Relaxed surfaces of Zr11Sc4GeS30 (C2/m)

Miller indices refer to the conventional cell with roughly a = 19.1 Å, b = 18.4 Å, c = 6.3 Å, beta = 109.6°. A slab's termination, or an adsorbate's site, needn't be the most stable one. Unless it was free, the lattice is the bulk crystal's, which may come from another functional.

A (110) slab (1 Ge, 30 S, 4 Sc and 11 Zr atoms), relaxed in r2SCAN with the first 15 atoms held:
46
Lattice="6.4099 0 0 -3.332 12.9269 0 0 0 27.5147" pbc="T T F"
S 4.284 7.233 11.714
Sc 3.078 4.955 12.078
S 2.148 2.595 12.264
S 2.967 10.808 12.647
S 1.005 6.129 13.011
Sc 2.075 8.497 13.01
S 5.183 1.308 13.552
Zr 0.93 11.836 13.805
S -0.019 9.487 14.025
S 4.008 4.712 14.433
Zr 3.078 2.338 14.632
S -1.186 12.875 14.85
S 2.967 8.077 15.312
Zr 1.985 5.732 15.535
S 0.973 3.392 15.688
S -0.51 2.81 7.094
S 1.762 11.055 7.766
Zr 5.146 0.794 8.016
S -1.275 6.467 8.285
S 3.557 10.232 8.51
Sc 4.266 4.133 8.6
S 3.12 1.72 8.864
Sc 3.234 7.503 9.512
S 2.191 5.248 9.564
S -0.132 0.512 10.113
Zr 1.938 10.978 10.437
Ge -0.159 6.256 10.519
S 1.133 8.637 10.525
S 5.194 3.872 10.878
Zr 4.165 1.572 11.282
S -0.093 12.081 11.36
S 1.886 11.597 16.12
Zr 1.001 9.246 16.277
S -0.145 6.825 16.574
S 3.992 2.139 17.068
Zr -0.255 12.724 17.437
S -1.112 10.191 17.46
S 2.884 5.466 17.877
Zr 1.736 3.078 17.987
S 1.036 0.781 18.319
S 2.048 8.797 18.617
Zr 0.705 6.469 18.841
S 0.179 4.197 19.529
Zr 0.091 9.864 19.528
S 0.656 12.197 19.714
S -0.656 7.756 20.494
